Relaxed structures: amorphous SiO2/HfO2 with an oxide layer of 75% Ho and 25% Ga

Each slab has the added oxide between SiO2 below and HfO2 above. Learned potentials melted, quenched and relaxed it. DFT then relaxed only its middle, for up to 12 steps.

A slab (Ga2Hf24Ho6O108Si24), relaxed in r2SCAN:
164
Lattice="10.5 0 0 0 10.5 0 0 0 29" pbc="T T F"
O 5.556 5.339 5.313
O 2.915 6.08 5.34
O 4.749 7.971 5.433
O 3.831 10.454 5.352
O 6.627 9.704 5.456
O 1.243 9.675 5.587
Si 4.431 6.442 5.818
O 7.293 3.114 5.865
O 9.223 9.119 5.855
Si 5.069 9.499 5.892
O 1.045 4.351 5.973
O 0.517 7.113 5.972
Si 2.395 0.167 6.15
O 1.891 1.73 6.205
Si 1.555 5.878 6.229
O 9.864 2.401 6.276
Si 6.113 4.17 6.311
Si 0.204 8.68 6.363
Si 7.862 9.688 6.533
Si 0.844 2.901 6.71
Si 8.362 2.306 6.842
O 4.822 3.277 6.784
O 8.015 0.734 7.021
O 4.457 6.346 7.432
O 5.171 9.845 7.491
O 6.718 4.893 7.65
O 2.683 10.059 7.637
O 7.599 8.615 7.748
O 1.917 5.953 7.81
O 0.293 8.938 7.97
O 8.348 3.036 8.313
O 0.941 3.118 8.323
Si 4.509 2.993 8.363
Si 3.371 5.82 8.495
Si 4.021 10.445 8.473
O 3.85 1.557 8.562
O 9.604 6.559 8.813
Si 7.117 3.914 8.894
O 3.652 4.265 8.912
Si 10.186 8.047 9.239
O 5.865 2.993 9.285
Si 7.365 8.604 9.345
O 3.792 6.727 9.812
O 6.442 7.33 9.804
Si 0.748 3.095 9.93
O 8.88 8.792 9.888
O 6.567 9.899 9.934
O 7.85 4.772 10.033
Si 9.294 5.519 10.061
O 3.958 10.095 10.054
O 0.092 4.572 10.199
O 10.115 2.033 10.496
O 0.691 7.818 10.518
O 2.041 2.644 10.739
Si 5.106 7.06 10.748
Si 5.322 9.91 10.952
O 9.158 6.451 11.381
O 5.008 8.48 11.62
O 5.534 0.68 11.936
O 5.237 5.998 11.935
Si 10.444 7.314 11.935
O 8.259 1.264 12.018
Ho 2.238 0.949 12.065
Si 9.678 2.046 12.061
O 9.554 3.604 12.571
Si 6.933 0.876 12.835
O 0.642 6.05 12.809
O 10.139 8.542 12.857
O 0.282 1.321 13.038
Si 10.105 4.88 13.411
O 2.388 9.645 13.423
O 3.02 2.142 13.541
O 7.093 9.942 13.541
Ga 5.097 6.454 13.686
O 6.693 2.14 13.828
O 8.866 5.678 14.061
O 3.52 7.148 14.341
O 5.764 4.856 14.427
Ho 4.675 2.865 14.535
O 0.537 4.31 14.615
Si 2.878 8.684 14.602
O 6.335 7.432 14.747
Ho 10.391 9.478 14.735
Ho 1.447 2.348 15.169
Hf 7.38 5.664 15.278
O 1.55 8.074 15.381
Hf 6.991 9.321 15.416
O 3.361 4.422 15.474
Ho 1.718 5.871 15.483
O 8.62 0.454 15.596
Ga 7.495 1.934 15.589
O 8.685 8.253 15.731
O 3.863 9.409 15.69
O 6.021 0.713 15.8
O 0.756 0.559 15.911
O 7.914 3.706 15.92
O 3.31 1.996 16.327
O 0.003 2.754 16.989
Hf 4.431 0.569 17.078
O 7.934 5.98 17.229
O 10.492 6.079 17.196
O 5.831 9.072 17.21
O 5.474 2.694 17.252
Hf 4.107 4.247 17.34
O 5.206 5.905 17.266
Hf 9.863 0.781 17.418
O 0.176 9.19 17.362
Ho 4.007 7.869 17.493
Hf 9.204 4.075 17.679
O 2.424 5.158 17.739
Hf 9.2 7.792 17.672
O 8.215 2.062 17.969
O 8.314 9.786 18.038
O 3.142 9.985 18.21
O 2.381 7.571 18.835
Hf 6.545 2.583 18.942
Hf 6.527 5.957 18.9
Hf 1.085 5.98 18.958
Hf 6.689 9.3 19.004
Hf 1.378 9.371 18.956
O 5.6 0.67 19.1
O 7.665 4.274 19.099
O 7.766 7.557 19.144
O 0.134 0.52 19.29
O 5.091 4.213 19.339
O 10.351 4.395 19.35
O 5.235 7.685 19.372
O 10.416 7.678 19.419
O 1.145 2.429 21.046
O 6.395 2.429 21.044
O 1.146 5.929 21.049
O 6.396 5.931 21.046
O 6.396 9.427 21.047
O 1.149 9.424 21.051
O 3.868 2.437 21.24
O 9.117 2.428 21.238
O 3.867 5.94 21.242
O 9.118 5.932 21.242
O 3.868 9.434 21.242
O 9.12 9.429 21.242
Hf 4.983 0.685 21.528
Hf 10.234 0.68 21.529
Hf 4.983 4.188 21.528
Hf 10.233 4.18 21.529
Hf 4.986 7.686 21.53
Hf 10.237 7.681 21.534
Hf 2.398 2.435 22.63
Hf 7.645 2.428 22.629
Hf 2.397 5.936 22.634
Hf 7.648 5.93 22.631
Hf 2.4 9.433 22.635
Hf 7.649 9.429 22.631
O 1.102 0.685 23.004
O 6.351 0.683 23.003
O 1.102 4.186 23.004
O 6.352 4.184 23.003
O 1.106 7.68 23.009
O 6.356 7.681 23.005
O 3.544 0.687 23.053
O 8.793 0.679 23.053
O 3.544 4.187 23.054
O 8.793 4.178 23.052
O 3.55 7.688 23.061
O 8.798 7.681 23.059

A slab (Ga2Hf24Ho6O108Si24), relaxed in r2SCAN:
164
Lattice="10.5 0 0 0 10.5 0 0 0 28" pbc="T T F"
O 7.792 6.409 5.045
O 9.318 0.576 5.159
O 4.4 3.028 5.235
O 6.5 4.325 5.198
O 5.131 6.697 5.153
O 0.735 9.336 5.183
O 9.634 3.344 5.329
O 1.735 3.892 5.42
O 2.828 7.731 5.442
O 7.236 1.981 5.484
O 10.344 5.91 5.536
Si 6.416 5.857 5.62
Si 8.843 1.992 5.819
Si 5.953 2.95 5.8
O 9.013 8.357 5.799
Si 0.259 4.372 5.939
Si 9.833 9.723 5.895
Si 9.035 6.769 6
Si 2.049 9.017 6.04
Si 3.193 3.701 6.148
O 2.794 10.474 6.148
Si 3.943 6.858 6.256
O 3.531 5.275 6.629
O 6.294 5.914 7.249
O 3.059 2.506 7.271
O 9.304 1.963 7.388
O 5.747 2.725 7.389
Si 2.815 0.906 7.5
O 4.352 7.884 7.492
O 1.593 8.544 7.523
O 9.842 10.011 7.495
O 0.318 4.396 7.567
O 8.743 6.346 7.573
Si 10.226 0.905 8.222
O 1.346 0.961 8.191
O 3.918 0.04 8.385
Si 7.461 5.685 8.351
O 7.516 4.09 8.668
Si 4.328 8.975 8.718
Si 6.444 2.893 8.824
O 1.528 6.27 8.86
Si 1.711 7.868 9.02
Si 0.544 4.99 9.066
O 7.112 1.529 9.313
O 5.647 8.93 9.549
O 3.129 8.341 9.615
O 9.724 1.182 9.719
O 5.315 3.343 9.876
O 1.247 3.767 9.857
O 7.406 6.288 9.867
O 9.826 5.5 10.041
Si 8.23 0.789 10.205
O 8.197 9.724 10.262
O 0.817 8.256 10.356
Si 8.511 5.585 11.018
Ho 6.953 8.239 10.991
O 4.549 5.521 11.141
Si 4.666 3.886 11.218
Si 1.617 3.122 11.281
O 1.277 1.529 11.396
O 3.224 3.232 11.458
O 8.122 4.15 11.563
O 7.991 1.321 11.777
Si 1.413 8.167 11.875
O 8.236 6.684 12.185
O 2.845 7.373 12.167
Si 4.221 6.5 12.392
O 1.939 9.682 12.402
O 0.922 3.886 12.513
Si 1.006 0.532 12.641
O 5.46 3.495 12.592
O 5.335 7.68 12.613
O 9.98 10.496 12.747
Si 8.394 0.187 12.94
O 0.38 7.584 12.913
O 7.613 9.295 12.913
Ho 7.635 3.123 13.296
Ho 3.926 9.171 13.708
O 4.109 5.67 13.771
O 4.519 0.593 13.902
O 1.354 1.245 14.031
Ga 0.961 3.017 14.111
Ga 4.336 3.886 14.142
O 7.829 1.056 14.195
Ho 7.761 7.58 14.23
O 9.658 3.316 14.626
O 2.609 3.606 14.927
Ho 0.569 7.308 14.972
O 5.832 3.275 15.076
O 9.237 6.031 15.075
O 5.934 8.952 15.197
Ho 5.976 0.789 15.293
O 2.431 8.682 15.277
O 9.315 8.707 15.311
Hf 9.591 4.496 16.239
O 0.995 5.471 16.478
O 7.205 1.971 16.851
O 7.632 4.639 16.905
O 4.265 4.852 16.903
O 7.559 7.361 16.908
O 4.081 2.324 16.956
O 0.632 2.864 16.954
Hf 2.479 3.837 16.983
O 4.124 7.469 17.044
Hf 5.856 8.525 17.146
Hf 5.91 3.576 17.175
O 0.626 8.063 17.2
Hf 2.602 8.873 17.226
Hf 9.133 8.841 17.264
O 4.498 10.057 17.44
O 7.296 9.835 17.799
O 9.663 0.182 17.875
O 2.082 0.138 18.091
O 9.583 5.224 18.328
Hf 0.561 1.533 18.431
Hf 3.921 1.167 18.513
Hf 7.791 1.158 18.495
Hf 4.196 6.123 18.549
Hf 7.689 6.057 18.499
Hf 0.723 6.391 18.461
O 2.357 5.151 18.627
O 5.94 4.974 18.778
O 5.838 2.14 18.959
O 9.307 2.415 19.046
O 2.386 2.508 18.965
O 5.882 7.529 18.995
O 2.446 7.696 18.985
O 9.283 7.655 18.974
O 0.616 1.195 20.642
O 4.113 1.196 20.642
O 7.614 1.197 20.643
O 0.616 6.447 20.634
O 4.116 6.448 20.634
O 7.617 6.448 20.635
O 0.616 3.722 20.832
O 4.112 3.722 20.829
O 7.614 3.724 20.831
O 0.615 8.974 20.831
O 4.12 8.975 20.83
O 7.619 8.977 20.828
Hf 2.364 2.605 21.124
Hf 5.863 2.608 21.121
Hf 9.364 2.607 21.123
Hf 2.368 7.859 21.114
Hf 5.869 7.859 21.115
Hf 9.366 7.859 21.117
Hf 0.617 5.195 22.219
Hf 4.115 5.195 22.217
Hf 7.615 5.196 22.219
Hf 0.616 10.442 22.225
Hf 4.118 10.443 22.224
Hf 7.617 10.443 22.225
O 2.363 1.236 22.6
O 5.861 1.24 22.597
O 9.367 1.238 22.597
O 2.366 4.046 22.648
O 5.863 4.05 22.643
O 9.364 4.048 22.646
O 2.364 6.488 22.587
O 5.866 6.491 22.589
O 9.368 6.489 22.591
O 2.368 9.293 22.644
O 5.87 9.296 22.646
O 9.364 9.294 22.649

A slab (Ga2Hf24Ho6O108Si24), relaxed in r2SCAN:
164
Lattice="10.5 0 0 0 10.5 0 0 0 29" pbc="T T F"
O 3.676 7.601 5.191
O 3.082 10.198 5.325
O 5.307 5.463 5.406
O 2.122 2.226 5.487
O 2.661 4.949 5.481
O 0.123 4.007 5.683
O 5.762 9.239 5.698
Si 3.829 6.07 5.788
O 0.396 0.261 5.916
O 7.866 4.524 5.94
O 7.292 7.121 5.931
Si 4.127 9.036 5.87
O 8.884 2.026 6.041
Si 1.704 3.715 6.044
O 8.358 9.813 5.995
Si 1.979 0.696 6.063
Si 6.698 5.622 6.287
Si 9.169 3.607 6.365
Si 7.172 8.71 6.364
Si 9.377 0.523 6.493
O 3.804 6.419 7.371
O 4.008 9.13 7.487
O 1.901 3.538 7.647
O 2.336 0.606 7.658
O 6.119 5.39 7.839
O 9.402 3.874 7.95
O 7.287 8.563 7.998
O 9.405 0.626 8.12
O 8.967 6.445 8.234
Si 3.455 10.267 8.482
Si 4.685 5.792 8.562
Si 9.754 5.168 8.855
O 0.86 5.498 8.907
Si 8.414 7.812 8.908
O 4.608 0.813 9.005
Si 2.039 4.363 9.018
O 3.617 4.692 9.145
O 9.688 8.803 9.209
Si 9.423 10.381 9.527
O 2.741 9.289 9.561
O 5.053 6.691 9.833
O 7.909 10.458 10.091
O 7.767 7.443 10.318
O 1.507 3.665 10.401
O 9.472 4.744 10.395
O 10.373 0.615 10.633
Si 4.525 1.074 10.723
O 4.16 2.63 11.042
Si 2.788 9.06 11.165
Si 0.244 4.237 11.285
Si 4.795 6.654 11.443
O 3.467 0.065 11.502
O 5.949 0.859 11.474
Si 7.372 0.126 11.597
O 3.889 7.969 11.73
O 1.351 8.522 11.654
O 4.031 5.261 11.813
Si 7.578 7.629 11.905
Si 10.077 1.247 12.127
O 10.259 2.915 12.138
O 6.23 6.751 12.225
Si 4.088 3.698 12.274
O 7.177 9.172 12.283
O 8.492 0.967 12.419
O 0.624 5.365 12.387
Ga 0.301 7.272 12.581
O 8.931 7.216 12.673
O 5.458 3.557 13.175
O 0.569 0.775 13.279
O 2.837 3.307 13.265
O 0.838 7.92 14.209
Ho 0.451 3.605 14.298
Si 5.551 4.202 14.671
O 5.002 5.722 14.656
Ga 3.203 2.351 14.832
O 3.243 0.549 14.914
Ho 1.148 10.039 14.92
O 9.41 2.462 15.098
O 10.18 5.366 15.199
O 6.929 4.255 15.491
Ho 5.287 10.448 15.539
O 7.136 0.97 15.62
O 4.685 3.151 15.632
Si 8.708 1.263 15.929
O 1.848 2.987 15.879
Ho 8.206 6.016 15.871
Hf 0.931 6.814 15.903
O 2.722 8.302 15.921
O 5.678 8.417 15.918
O 9.683 10.425 15.905
O 2.554 5.614 16.061
Hf 4.216 6.895 16.066
O 9.573 7.697 16.273
O 8.723 1.876 17.524
Hf 2.611 4.006 17.546
O 4.494 5.213 17.586
O 7.326 7.077 17.572
Ho 6.076 3.654 17.66
O 4.737 10.322 17.695
O 8.204 4.709 17.777
O 0.73 5.053 17.802
O 1.053 7.663 17.803
Hf 9.768 8.953 17.791
O 0.92 10.251 17.761
O 4.425 7.649 17.974
O 7.916 9.808 17.958
Ho 2.732 9.002 18.148
Hf 6.219 8.677 18.158
O 4.003 2.622 18.269
O 1.224 2.642 18.438
Hf 9.836 3.549 18.359
O 6.429 2.077 19.109
O 9.533 7.407 19.245
Hf 8.017 0.863 19.328
Hf 4.657 1.063 19.322
Hf 7.861 6.152 19.337
Hf 0.839 0.955 19.401
Hf 4.408 6.23 19.441
Hf 0.922 6.359 19.397
O 2.689 4.9 19.648
O 2.748 0.097 19.749
O 6.152 4.857 19.725
O 9.607 2.164 19.81
O 6.207 7.429 19.764
O 2.66 7.458 19.754
O 6.198 10.133 19.838
O 9.761 10.109 19.781
O 9.701 4.901 19.892
O 0.95 0.796 21.487
O 4.45 0.799 21.481
O 7.941 0.798 21.484
O 0.952 6.048 21.491
O 7.943 6.049 21.495
O 4.455 6.05 21.493
O 0.955 3.519 21.68
O 4.451 3.522 21.686
O 7.95 3.522 21.683
O 0.953 8.769 21.683
O 4.456 8.768 21.686
O 7.952 8.768 21.683
Hf 2.703 4.635 21.974
Hf 6.201 4.639 21.977
Hf 9.703 4.635 21.972
Hf 2.705 9.883 21.967
Hf 6.203 9.885 21.967
Hf 9.702 9.884 21.968
Hf 0.952 2.046 23.07
Hf 4.451 2.045 23.07
Hf 7.949 2.048 23.069
Hf 0.954 7.298 23.075
Hf 4.455 7.298 23.08
Hf 7.952 7.299 23.079
O 2.705 0.749 23.44
O 6.198 0.752 23.441
O 9.695 0.751 23.44
O 2.703 6.001 23.449
O 9.704 6.001 23.447
O 2.7 3.191 23.499
O 6.201 3.194 23.499
O 9.703 3.192 23.492
O 6.2 6.002 23.457
O 2.704 8.443 23.497
O 6.205 8.447 23.502
O 9.703 8.444 23.497

A slab (Ga2Hf24Ho6O108Si24), relaxed in r2SCAN:
164
Lattice="10.5 0 0 0 10.5 0 0 0 29" pbc="T T F"
O 2.317 4.683 5.317
O 4.77 3.497 5.51
O 10.159 4.002 5.479
O 4.715 6.122 5.587
O 7.372 3.883 5.869
Si 3.841 4.795 5.909
O 1.594 2.268 6.09
Si 1.159 3.825 6.105
O 6.919 7.622 6.121
O 6.469 1.469 6.342
Si 6.066 3.047 6.393
Si 8.874 3.632 6.431
O 2.811 0.039 6.463
O 8.157 9.908 6.464
Si 5.41 7.195 6.597
O 8.982 2.022 6.724
O 4.389 8.449 6.665
O 9.612 7.793 6.878
Si 7.846 0.887 7.02
Si 8.081 8.376 7.005
Si 2.26 1.358 7.239
Si 3.17 9.232 7.356
O 3.602 4.779 7.508
O 1.856 8.238 7.523
O 1.033 4.197 7.692
O 8.996 4.578 7.753
O 5.712 3.369 7.965
Si 0.318 7.854 7.998
O 3.384 2.216 8.052
O 5.585 6.609 8.112
O 1.217 0.791 8.342
Si 4.162 3.597 8.451
O 7.768 0.681 8.605
Si 10.361 4.846 8.606
O 7.567 8.204 8.564
O 3.718 9.927 8.732
O 0.245 6.421 8.772
O 10.392 9.069 8.975
Si 6.358 7.413 9.285
Si 0.494 10.465 9.468
O 4.001 3.853 10.014
O 10.385 4.084 10.048
O 5.393 8.477 9.971
Si 8.174 1.221 10.079
O 9.796 0.809 10.182
Si 3.944 9.151 10.152
O 2.811 7.969 10.286
O 8.203 2.84 10.417
O 6.867 6.487 10.519
O 1.509 10.424 10.737
O 7.379 0.504 11.25
Si 9.413 3.567 11.278
O 0.308 7.844 11.328
Si 1.875 7.354 11.477
O 4.087 9.966 11.55
O 2.025 5.788 11.653
Ho 3.155 4.072 11.901
Si 6.945 6.828 12.104
Hf 0.6 0.728 12.243
O 9.822 2.247 12.305
O 8.255 7.744 12.378
O 9.479 4.638 12.451
Si 9.773 8.253 12.5
O 5.679 7.668 12.699
O 9.688 9.9 12.719
O 2.459 8.139 12.813
O 7.006 5.484 12.963
O 1.954 2.382 13.098
O 6.458 2.843 13.095
Ho 7.547 1.102 13.216
Hf 4.377 8.96 13.221
O 4.535 4.637 13.368
Si 6.071 4.321 13.591
O 10.431 7.686 13.849
O 1.694 0.05 13.906
O 5.667 10.325 14.224
Ho 10.355 3.791 14.303
Si 2.171 1.53 14.53
Ga 1.565 8.637 14.467
O 8.607 2.531 14.833
O 3.714 1.409 15.013
O 3.429 8.553 15.031
O 6.574 4.367 15.229
Si 5.079 0.69 15.487
O 1.109 2.133 15.554
Si 7.401 3.047 15.742
O 9.906 5.279 15.665
O 2.295 5.694 15.671
O 6.301 1.785 15.77
Ho 9.403 7.256 15.789
O 0.591 8.738 15.971
Ga 3.414 7.009 16.111
O 5.016 0.02 16.964
O 5.076 7.154 16.983
O 7.627 3.284 17.339
O 7.67 7.269 17.396
Ho 1.034 5.219 17.482
O 10.232 3.417 17.603
Ho 6.19 5.299 17.636
O 2.22 0.069 17.655
O 10.181 0.142 17.672
O 2.343 3.386 17.713
O 10.283 7.122 17.716
O 2.409 7.415 17.671
O 5.097 3.406 17.75
O 7.386 10.469 17.785
Hf 0.927 1.83 17.932
Hf 6.259 8.752 17.922
Hf 0.861 8.932 17.974
Hf 6.157 1.724 18.085
O 4.664 8.829 19.137
Hf 3.402 0.006 19.233
Hf 8.872 0.108 19.22
Hf 3.595 3.586 19.169
Hf 8.952 3.6 19.172
O 4.696 5.45 19.163
Hf 8.863 6.984 19.215
Hf 3.5 7.024 19.285
O 4.689 1.559 19.378
O 9.965 5.285 19.421
O 9.977 1.823 19.52
O 7.446 5.274 19.453
O 9.873 8.838 19.457
O 7.419 1.87 19.628
O 2.238 5.338 19.604
O 7.299 8.624 19.638
O 2.151 1.75 19.669
O 2.12 8.847 19.715
O 3.286 0.042 21.315
O 8.537 0.035 21.323
O 3.284 3.544 21.32
O 8.535 3.541 21.323
O 8.531 7.04 21.322
O 3.279 7.051 21.318
O 0.76 0.043 21.51
O 6.011 0.042 21.516
O 0.759 3.544 21.511
O 6.011 3.542 21.517
O 0.755 7.044 21.511
O 6.006 7.042 21.514
Hf 1.876 1.793 21.801
Hf 7.126 1.791 21.809
Hf 1.873 5.295 21.802
Hf 7.123 5.294 21.808
Hf 1.875 8.794 21.799
Hf 7.125 8.792 21.807
Hf 4.539 0.041 22.901
Hf 9.794 0.039 22.903
Hf 4.539 3.541 22.904
Hf 9.791 3.541 22.904
Hf 4.536 7.043 22.902
Hf 9.789 7.042 22.904
O 0.44 1.791 23.324
O 3.248 1.794 23.272
O 5.688 1.791 23.33
O 8.5 1.794 23.279
O 0.438 5.293 23.327
O 3.244 5.297 23.273
O 5.684 5.293 23.33
O 8.498 5.294 23.277
O 0.44 8.792 23.326
O 3.246 8.798 23.273
O 5.687 8.79 23.329
O 8.498 8.791 23.28

A slab (Ga2Hf24Ho6O108Si24), relaxed in r2SCAN:
164
Lattice="10.5 0 0 0 10.5 0 0 0 29" pbc="T T F"
O 1.498 8.148 5.131
O 9.318 9.075 5.233
O 4.139 8.991 5.261
O 6.758 9.815 5.501
O 3.448 6.298 5.551
Si 2.994 7.885 5.734
Si 0.307 8.926 5.922
O 0.81 10.486 6.026
Si 5.265 9.789 6.187
Si 8.231 9.89 6.159
O 5.073 0.924 6.362
O 8.931 0.849 6.551
O 4.364 3.748 6.592
O 0.397 2.699 6.803
Si 3.603 5.219 6.812
Si 0.012 1.104 6.914
Si 4.455 2.186 7.199
O 2.082 4.79 7.242
O 2.825 8.132 7.342
O 10.45 8.149 7.341
O 2.952 1.601 7.397
O 5.263 8.869 7.564
O 8.076 9.159 7.592
Si 1.056 3.74 7.912
O 4.382 6.175 7.92
O 8.307 6.559 8.012
Si 4.171 7.804 8.2
Si 9.045 8.014 8.17
O 0.596 0.721 8.412
O 5.297 2.321 8.598
Si 2.056 1.378 8.73
O 6.665 4.502 8.713
O 10.365 4.466 8.719
O 1.798 2.92 9.148
Si 7.383 5.92 9.258
Si 5.855 3.426 9.59
O 3.668 7.821 9.686
O 9.347 8.501 9.681
O 2.887 0.342 9.774
O 6.421 7.058 10.059
O 9.146 2.821 10.238
Si 9.673 4.317 10.183
O 4.72 4.319 10.293
O 8.286 0.52 10.367
O 8.479 5.412 10.353
O 6.619 2.595 10.705
Si 8.846 9.573 10.793
O 1.623 6.364 10.952
Si 2.937 7.284 10.995
Si 8.071 1.966 11.087
O 5.01 9.403 11.098
Si 3.448 10.041 11.137
Si 6.176 8.193 11.342
O 0.059 4.481 11.53
O 7.592 8.899 11.513
O 2.552 8.714 11.646
Si 4.264 4.717 11.763
O 4.011 6.358 11.813
O 2.738 4.127 11.892
O 10.037 9.773 11.855
Si 1.431 5.114 12.017
O 3.163 0.609 12.304
O 8.097 2.141 12.674
O 6.071 7.532 12.818
O 5.039 4.052 12.996
O 1.521 2.397 13.444
Si 2.134 0.943 13.545
Si 10.129 9.532 13.455
O 1.563 5.529 13.573
O 10.393 7.931 13.756
O 1.094 10.204 13.851
Ho 7.035 3.206 14.177
O 3.75 8.97 14.16
Ho 3.069 3.634 14.277
Ga 5.093 7.732 14.3
O 8.838 9.983 14.27
Ho 1.963 7.611 14.452
O 3.174 1.157 14.82
O 7.229 5.337 14.792
Ho 9.109 6.531 14.929
O 4.222 6.251 14.999
O 5.165 3.58 15.63
O 9.685 4.412 15.619
O 7.817 1.894 15.85
Ga 5.673 5.409 15.819
O 5.634 8.634 15.928
Hf 3.904 10.093 15.857
Ho 7.459 10.108 15.852
O 0.757 6.423 16.011
O 1.907 3.881 16.139
O 2.193 8.898 16.217
O 5.536 0.766 16.284
Si 0.61 4.839 16.259
O 8.691 8.016 16.374
Ho 8.96 2.857 17.334
Hf 5.321 2.503 17.357
O 6.121 6.173 17.453
O 3.416 1.52 17.669
O 0.397 1.845 17.831
O 6.98 3.655 17.934
O 0.28 4.47 17.864
O 3.918 9.496 17.946
O 0.175 9.624 17.968
O 3.885 3.987 18.067
Hf 1.974 8.415 18.105
O 7.215 9.274 18.077
Hf 2.039 2.965 18.206
Hf 5.404 8.002 18.223
Hf 9.168 8.256 18.265
O 3.435 7.003 18.376
O 0.507 7.204 18.799
O 8.711 1.312 19.017
O 8.625 6.509 19.087
O 5.588 1.375 19.167
Hf 7.036 5.18 19.302
Hf 0.16 0.532 19.378
Hf 3.73 0.395 19.462
Hf 3.9 5.38 19.508
Hf 7.169 0.171 19.572
Hf 10.426 5.461 19.568
O 2.003 1.605 19.784
O 5.594 6.691 19.757
O 2.047 9.521 19.848
O 8.899 4.172 19.949
O 1.93 4.471 19.856
O 5.405 9.414 19.979
O 8.979 9.451 20
O 5.443 4.158 20.064
O 0.199 0.139 21.617
O 3.684 0.131 21.612
O 7.203 0.133 21.617
O 0.2 5.388 21.612
O 3.7 5.384 21.615
O 7.182 5.387 21.617
O 0.194 2.865 21.814
O 3.693 2.855 21.798
O 7.188 2.861 21.804
O 0.199 8.111 21.804
O 3.697 8.107 21.806
O 7.2 8.111 21.814
Hf 1.946 3.978 22.096
Hf 5.439 3.98 22.099
Hf 8.941 3.976 22.097
Hf 1.947 9.229 22.098
Hf 5.446 9.222 22.096
Hf 8.95 9.23 22.103
Hf 0.195 1.392 23.201
Hf 3.691 1.391 23.193
Hf 7.191 1.394 23.195
Hf 0.198 6.644 23.195
Hf 3.696 6.64 23.199
Hf 7.195 6.64 23.201
O 1.942 0.1 23.573
O 5.441 0.1 23.559
O 8.948 0.102 23.575
O 1.948 2.542 23.624
O 5.438 2.541 23.624
O 8.937 2.541 23.623
O 5.441 5.348 23.578
O 1.948 5.351 23.567
O 8.944 5.351 23.563
O 1.946 7.793 23.625
O 5.445 7.79 23.626
O 8.951 7.79 23.627

A slab (Ga2Hf24Ho6O108Si24), relaxed in r2SCAN:
164
Lattice="10.5 0 0 0 10.5 0 0 0 29" pbc="T T F"
O 9.98 6.447 5.162
O 8.835 9.25 5.183
O 1.002 4.284 5.508
O 8.344 1.584 5.59
Si 9.176 7.733 5.801
O 3.7 4.014 5.926
O 8.813 4.104 5.904
O 4.013 0.08 5.964
O 2.123 1.965 6.029
Si 10.143 5.045 6.003
O 7.734 7.048 5.993
O 5.351 8.254 5.957
Si 8.335 0.041 6.112
O 6.27 3.27 6.174
Si 2.203 3.553 6.334
Si 7.845 2.907 6.425
O 1.362 9.98 6.388
O 5.545 5.747 6.544
O 6.756 10.362 6.451
Si 2.582 0.539 6.616
Si 5.262 9.753 6.58
Si 5.084 4.227 6.742
Si 6.294 7.138 6.674
O 10.095 8.07 7.097
O 9.394 0.018 7.367
Si 0.196 9.522 7.453
O 10.331 5.324 7.605
O 1.98 3.914 7.922
O 7.871 2.614 8.04
O 2.798 0.661 8.216
O 6.611 7.559 8.221
O 4.989 9.603 8.167
O 4.756 4.007 8.312
Si 0.583 4.335 8.652
O 10.26 2.956 8.824
O 0.914 9.46 8.902
Si 6.038 8.787 9.123
Si 8.798 2.635 9.336
O 7.366 9.675 9.396
Si 2.079 10.45 9.48
Si 4.308 3.94 9.871
O 0.772 5.146 10.033
O 8.837 1.255 10.173
O 8.357 3.951 10.176
O 3.161 2.874 10.303
O 3.265 9.812 10.309
O 3.869 5.401 10.406
O 1.409 0.973 10.53
Si 7.711 0.168 10.598
O 5.37 8.416 10.553
O 5.567 3.539 10.82
O 6.407 1.1 10.864
Si 2.11 2.172 11.34
Si 4.013 8.89 11.376
O 3.004 7.623 11.524
Si 0.724 4.747 11.609
O 0.866 3.151 11.676
Si 8.256 4.472 11.69
Si 6.18 2.414 11.757
Si 3.444 6.112 11.8
O 7.192 5.655 11.851
O 8.075 9.836 11.914
O 9.713 5.001 12.209
O 2.029 5.426 12.325
O 7.63 3.069 12.411
O 2.729 1.855 12.804
O 4.736 6.266 12.816
O 4.228 9.551 12.807
O 5.526 1.934 13.126
Si 6.374 6.224 13.154
Si 8.05 8.965 13.299
O 6.92 7.764 13.356
O 9.523 8.45 13.595
Ga 2.308 3.106 14.227
Ho 4.173 0.592 14.289
Ho 7.351 1.801 14.404
O 0.708 3.895 14.448
O 3.667 4.216 14.439
O 6.611 5.215 14.376
O 7.55 10.151 14.384
O 2.463 1.696 15.44
Ho 0.043 8.145 15.415
Ho 3.648 7.808 15.586
O 5.173 9.348 15.57
O 2.004 9.454 15.637
O 5.609 1.853 15.698
O 8.654 2.824 15.7
Ho 5.19 4.237 15.736
Hf 9.967 4.285 15.816
Ga 6.932 9.435 16.12
O 9.507 6.183 16.173
O 1.755 6.822 16.206
O 8.584 8.595 16.287
O 4.874 6.27 16.52
Hf 1.886 0.493 16.856
O 7.114 0.367 17.437
O 10.459 0.482 17.448
O 0.02 3.468 17.537
O 3.785 0.295 17.558
O 4.068 3.2 17.569
Hf 5.364 1.592 17.788
Ho 8.836 1.873 17.831
O 6.882 3.073 17.798
Hf 8.747 7.236 17.825
O 0.122 8.387 17.78
O 3.556 8.026 17.934
O 6.804 8.336 17.874
Hf 1.617 7.027 18.183
Hf 5.402 6.918 18.309
O 7.316 5.872 18.372
O 10.26 6.071 18.806
O 2.159 5.26 18.908
O 1.847 0.114 19.091
Hf 3.56 3.9 19.344
Hf 3.614 9.595 19.329
Hf 0.016 9.761 19.297
Hf 0.271 4.248 19.367
Hf 6.898 4.199 19.396
O 5.07 5.324 19.435
Hf 7.117 9.714 19.396
O 5.381 0.25 19.457
O 8.798 0.378 19.533
O 8.846 3.325 19.712
O 8.766 8.293 19.724
O 5.331 2.829 19.861
O 1.809 2.943 19.876
O 1.809 8.226 19.873
O 5.285 8.236 19.912
O 0.06 4.171 21.489
O 3.558 4.169 21.493
O 7.063 4.174 21.495
O 0.064 9.42 21.502
O 3.573 9.423 21.5
O 7.069 9.425 21.505
O 0.065 1.646 21.684
O 3.564 1.647 21.69
O 7.065 1.65 21.696
O 0.065 6.899 21.688
O 3.564 6.9 21.687
O 7.064 6.901 21.695
Hf 1.813 2.764 21.974
Hf 5.313 2.765 21.981
Hf 8.816 2.765 21.977
Hf 1.815 8.015 21.982
Hf 5.316 8.017 21.987
Hf 8.816 8.019 21.987
Hf 0.067 0.183 23.08
Hf 3.566 0.181 23.081
Hf 7.066 0.183 23.086
Hf 0.062 5.429 23.072
Hf 3.561 5.429 23.074
Hf 7.063 5.43 23.079
O 1.811 4.14 23.443
O 5.312 4.14 23.448
O 8.813 4.141 23.446
O 1.813 1.333 23.505
O 5.313 1.333 23.51
O 8.819 1.334 23.507
O 1.813 6.579 23.503
O 5.31 6.579 23.51
O 8.815 6.58 23.507
O 1.818 9.391 23.451
O 5.316 9.393 23.456
O 8.816 9.392 23.459
